Relaxed crystal structures

Zr4CuAl (P-6m2), relaxed in r2SCAN:
{"group": "P-6m2", "cell": {"a": 4.826, "c": 5.928}, "sites": [["Zr", "2g", 0, 0, 0.2687], ["Cu", "1c", "1/3", "2/3", 0], ["Zr", "1e", "2/3", "1/3", 0], ["Zr", "1d", "1/3", "2/3", 0.5], ["Al", "1f", "2/3", "1/3", 0.5]]}

Zr5AlSn2 (I4/mcm), relaxed in PBEsol:
{"group": "I4/mcm", "cell": {"a": 11.143, "c": 5.451}, "sites": [["Zr", "4b", 0, 0.5, 0.25], ["Zr", "16k", 0.0769, 0.2153, 0], ["Al", "4a", 0, 0, 0.25], ["Sn", "8h", 0.164, 0.664, 0]]}

Zr5In4Al (P4/mmm), relaxed in r2SCAN:
{"group": "P4/mmm", "cell": {"a": 3.12, "c": 21.995}, "sites": [["Zr", "1a", 0, 0, 0], ["Zr", "2g", 0, 0, 0.2026], ["Zr", "2g", 0, 0, 0.4098], ["In", "2h", 0.5, 0.5, 0.1016], ["In", "2h", 0.5, 0.5, 0.3053], ["Al", "1d", 0.5, 0.5, 0.5]]}

Zr5In4Al (P4/m), relaxed in r2SCAN:
{"group": "P4/m", "cell": {"a": 6.98, "c": 4.398}, "sites": [["Al", "1a", 0, 0, 0], ["In", "4j", 0.198, 0.3948, 0], ["Zr", "1d", 0.5, 0.5, 0.5], ["Zr", "4k", 0.2962, 0.0976, 0.5]]}
